Relaxed structures: Fm-3m LiCl(100) on P2/c InNbO4(110)

6 cells of LiCl(100) on 2 of InNbO4(110), with [001] along [001]; the film is strained by +1.4% and −1.1% in the plane and +0.1% along its normal. The learned potential PET-MAD placed the film on the substrate, for up to three pairs of terminations. DFT then relaxed up to 6 Å on each side of the interface, with the rest of the substrate held and the rest of the film rigid, and the same atoms of each slab alone.

The interface (48 Cl, 20 In, 48 Li, 20 Nb and 80 O atoms), relaxed in r2SCAN+rVV10:
216
Lattice="5.1463 0 0 -0.1733 15.0936 0 0 0 51.84" pbc="T T F"
O 1.282 1.048 6.679
O 1.757 4.556 6.736
O 1.195 8.595 6.679
O 1.67 12.103 6.736
In 1.54 6.582 7.308
In 1.453 14.129 7.308
Nb 1.272 2.817 7.388
Nb 1.185 10.364 7.388
O 4.702 3.191 7.791
O 4.615 10.738 7.791
O 3.398 7.212 7.932
O 3.311 14.758 7.932
O 2.146 2.551 9.02
O 2.06 10.098 9.02
O 0.525 6.237 9.11
O 0.439 13.784 9.11
In 3.981 3.42 9.728
Nb 4.002 7.186 9.653
In 3.894 10.967 9.728
Nb 3.915 14.733 9.653
O 4.817 1.367 9.91
O 3.052 5.285 9.935
O 4.73 8.914 9.91
O 2.966 12.832 9.935
O 2.441 0.002 10.725
O 2.354 7.548 10.725
O 0.628 3.933 10.791
O 0.541 11.48 10.791
In 1.429 1.82 11.016
Nb 1.42 5.631 11.002
In 1.343 9.367 11.016
Nb 1.334 13.178 11.002
O 4.949 6.615 11.52
O 4.862 14.162 11.52
O 3.192 2.847 11.684
O 3.105 10.394 11.684
O 2.173 5.521 12.723
O 2.087 13.068 12.723
O 0.463 1.754 12.877
O 0.376 9.301 12.877
Nb 3.99 2.767 13.392
In 3.946 6.555 13.379
Nb 3.903 10.314 13.392
In 3.86 14.102 13.379
O 3.036 0.854 13.631
O 4.746 4.478 13.598
O 2.949 8.401 13.631
O 4.66 12.025 13.598
O 2.37 3.097 14.479
O 0.573 7.02 14.512
O 2.284 10.644 14.479
O 0.487 14.567 14.512
Nb 1.416 1.184 14.718
In 1.373 4.943 14.731
Nb 1.33 8.731 14.718
In 1.287 12.49 14.731
O 4.943 2.197 15.233
O 4.857 9.744 15.233
O 3.146 5.977 15.387
O 3.06 13.524 15.387
O 2.173 1.089 16.439
O 2.087 8.636 16.439
O 0.376 4.869 16.592
O 0.29 12.416 16.592
In 3.946 2.123 17.095
Nb 3.903 5.882 17.107
In 3.86 9.67 17.095
Nb 3.816 13.429 17.107
O 4.746 0.046 17.313
O 2.949 3.969 17.347
O 4.66 7.593 17.313
O 2.863 11.516 17.347
O 0.573 2.589 18.228
O 2.284 6.212 18.194
O 0.487 10.135 18.228
O 2.197 13.759 18.194
In 1.373 0.511 18.446
Nb 1.33 4.299 18.434
In 1.287 8.058 18.446
Nb 1.243 11.846 18.434
O 4.857 5.312 18.949
O 4.77 12.859 18.949
O 3.146 1.545 19.102
O 3.06 9.092 19.102
O 2.083 4.224 20.148
O 2.023 11.733 20.145
O 0.353 0.421 20.302
O 0.351 8.013 20.328
Nb 3.891 1.39 20.826
In 3.854 5.249 20.813
Nb 3.881 8.972 20.794
In 3.789 12.812 20.805
O 4.593 10.696 20.988
O 2.762 14.627 21.044
O 4.626 3.14 21.073
O 2.857 7.116 21.069
O 2.256 1.756 21.888
O 0.445 5.695 22.02
O 0.374 13.221 21.991
In 1.29 3.594 22.099
O 2.363 9.373 22.148
In 1.231 11.192 22.12
Nb 1.155 14.956 22.227
Nb 1.268 7.362 22.259
O 4.817 8.405 22.648
O 4.832 0.825 22.735
O 3.004 4.69 22.756
O 2.958 12.285 22.781
O 2.071 7.333 23.922
O 0.106 10.929 23.867
O 1.914 14.853 23.859
O 0.527 3.545 24.066
In 3.428 8.959 24.171
Nb 3.88 3.985 24.285
Nb 3.887 12.023 24.396
In 3.873 0.487 24.636
O 3.023 2.412 24.764
O 4.455 13.679 25.025
O 2.727 10.711 25.087
Li 1.394 2.754 25.645
O 3.712 5.066 25.689
Cl 4.783 7.745 25.745
Li 2.31 6.457 25.884
Cl 5.072 1.234 26.696
Li 2.156 11.119 27.021
Cl 2.181 13.695 27.048
Li 4.907 13.798 27.019
Cl 4.808 11.351 27.155
Cl 1.414 4.44 27.279
Li 4.152 4.398 27.438
Cl 2.164 8.722 27.484
Li 4.856 9.07 27.625
Li 2.053 13.981 29.516
Cl 4.603 13.987 29.719
Cl 2.085 1.416 29.818
Li 1.902 3.906 29.827
Cl 4.477 3.929 29.81
Cl 2.059 11.423 29.85
Li 2.093 8.877 29.906
Cl 4.65 8.885 29.937
Li 4.619 11.526 29.914
Li 4.667 1.339 29.972
Cl 2.043 6.39 30.009
Li 4.648 6.419 30.131
Li 2.11 1.381 32.44
Cl 4.683 1.381 32.44
Cl 2.081 3.897 32.44
Li 4.654 3.897 32.44
Li 2.052 6.412 32.44
Cl 4.625 6.412 32.44
Cl 2.023 8.928 32.44
Li 4.596 8.928 32.44
Li 1.994 11.444 32.44
Cl 4.567 11.444 32.44
Cl 1.965 13.959 32.44
Li 4.538 13.959 32.44
Cl 2.11 1.381 34.985
Li 4.683 1.381 34.985
Li 2.081 3.897 34.985
Cl 4.654 3.897 34.985
Cl 2.052 6.412 34.985
Li 4.625 6.412 34.985
Li 2.023 8.928 34.985
Cl 4.596 8.928 34.985
Cl 1.994 11.444 34.985
Li 4.567 11.444 34.985
Li 1.965 13.959 34.985
Cl 4.538 13.959 34.985
Li 2.11 1.381 37.53
Cl 4.683 1.381 37.53
Cl 2.081 3.897 37.53
Li 4.654 3.897 37.53
Li 2.052 6.412 37.53
Cl 4.625 6.412 37.53
Cl 2.023 8.928 37.53
Li 4.596 8.928 37.53
Li 1.994 11.444 37.53
Cl 4.567 11.444 37.53
Cl 1.965 13.959 37.53
Li 4.538 13.959 37.53
Cl 2.11 1.381 40.075
Li 4.683 1.381 40.075
Li 2.081 3.897 40.075
Cl 4.654 3.897 40.075
Cl 2.052 6.412 40.075
Li 4.625 6.412 40.075
Li 2.023 8.928 40.075
Cl 4.596 8.928 40.075
Cl 1.994 11.444 40.075
Li 4.567 11.444 40.075
Li 1.965 13.959 40.075
Cl 4.538 13.959 40.075
Cl 4.682 1.38 42.592
Cl 2.08 3.895 42.592
Cl 4.625 6.411 42.592
Cl 2.022 8.927 42.592
Cl 4.567 11.442 42.592
Cl 1.965 13.958 42.592
Li 2.121 1.386 42.658
Li 4.665 3.902 42.658
Li 2.063 6.418 42.658
Li 4.607 8.933 42.658
Li 2.005 11.449 42.658
Li 4.55 13.964 42.658
Li 4.686 1.384 45.02
Li 2.084 3.9 45.02
Li 4.628 6.416 45.02
Li 2.026 8.931 45.02
Li 4.571 11.447 45.02
Li 1.969 13.962 45.02
Cl 2.113 1.381 45.197
Cl 4.657 3.896 45.197
Cl 2.055 6.412 45.197
Cl 4.599 8.927 45.197
Cl 1.997 11.443 45.197
Cl 4.542 13.959 45.197

The strained slab of Fm-3m LiCl(100) alone (48 Cl and 48 Li atoms), relaxed in r2SCAN+rVV10:
96
Lattice="5.1463 0 0 -0.1733 15.0936 0 0 0 32" pbc="T T F"
Cl 4.693 1.387 7.055
Cl 2.089 3.902 7.072
Cl 4.63 6.416 7.073
Cl 2.032 8.928 7.069
Cl 4.579 11.453 7.066
Cl 1.973 13.959 7.063
Li 2.094 1.381 7.248
Li 2.003 11.451 7.25
Li 4.539 13.967 7.246
Li 4.661 3.904 7.253
Li 2.052 6.415 7.254
Li 4.601 8.925 7.251
Li 4.688 1.385 9.592
Li 2.091 3.904 9.597
Li 4.638 6.423 9.599
Li 2.034 8.934 9.599
Li 4.577 11.447 9.586
Li 1.97 13.967 9.595
Cl 2.119 1.383 9.669
Cl 4.664 3.901 9.672
Cl 2.062 6.418 9.672
Cl 4.605 8.93 9.671
Cl 2.002 11.45 9.669
Cl 4.547 13.966 9.667
Li 2.118 1.386 12.188
Cl 4.691 1.386 12.188
Cl 2.089 3.902 12.188
Li 4.662 3.902 12.188
Li 2.06 6.417 12.188
Cl 4.633 6.417 12.188
Cl 2.031 8.933 12.188
Li 4.604 8.933 12.188
Li 2.002 11.449 12.188
Cl 4.576 11.449 12.188
Cl 1.974 13.964 12.188
Li 4.547 13.964 12.188
Cl 2.118 1.386 14.733
Li 4.691 1.386 14.733
Li 2.089 3.902 14.733
Cl 4.662 3.902 14.733
Cl 2.06 6.417 14.733
Li 4.633 6.417 14.733
Li 2.031 8.933 14.733
Cl 4.604 8.933 14.733
Cl 2.002 11.449 14.733
Li 4.576 11.449 14.733
Li 1.974 13.964 14.733
Cl 4.547 13.964 14.733
Li 2.118 1.386 17.278
Cl 4.691 1.386 17.278
Cl 2.089 3.902 17.278
Li 4.662 3.902 17.278
Li 2.06 6.417 17.278
Cl 4.633 6.417 17.278
Cl 2.031 8.933 17.278
Li 4.604 8.933 17.278
Li 2.002 11.449 17.278
Cl 4.576 11.449 17.278
Cl 1.974 13.964 17.278
Li 4.547 13.964 17.278
Cl 2.118 1.386 19.823
Li 4.691 1.386 19.823
Li 2.089 3.902 19.823
Cl 4.662 3.902 19.823
Cl 2.06 6.417 19.823
Li 4.633 6.417 19.823
Li 2.031 8.933 19.823
Cl 4.604 8.933 19.823
Cl 2.002 11.449 19.823
Li 4.576 11.449 19.823
Li 1.974 13.964 19.823
Cl 4.547 13.964 19.823
Cl 4.691 1.385 22.34
Cl 2.089 3.9 22.34
Cl 4.633 6.416 22.34
Cl 2.031 8.932 22.34
Cl 4.575 11.447 22.34
Cl 1.973 13.963 22.34
Li 2.129 1.391 22.406
Li 4.674 3.907 22.406
Li 2.072 6.423 22.406
Li 4.616 8.938 22.406
Li 2.014 11.454 22.406
Li 4.558 13.969 22.406
Li 4.695 1.389 24.768
Li 2.093 3.905 24.768
Li 4.637 6.421 24.768
Li 2.035 8.936 24.768
Li 4.579 11.452 24.768
Li 1.977 13.967 24.768
Cl 2.121 1.385 24.945
Cl 4.666 3.901 24.945
Cl 2.064 6.417 24.945
Cl 4.608 8.932 24.945
Cl 2.006 11.448 24.945
Cl 4.55 13.964 24.945
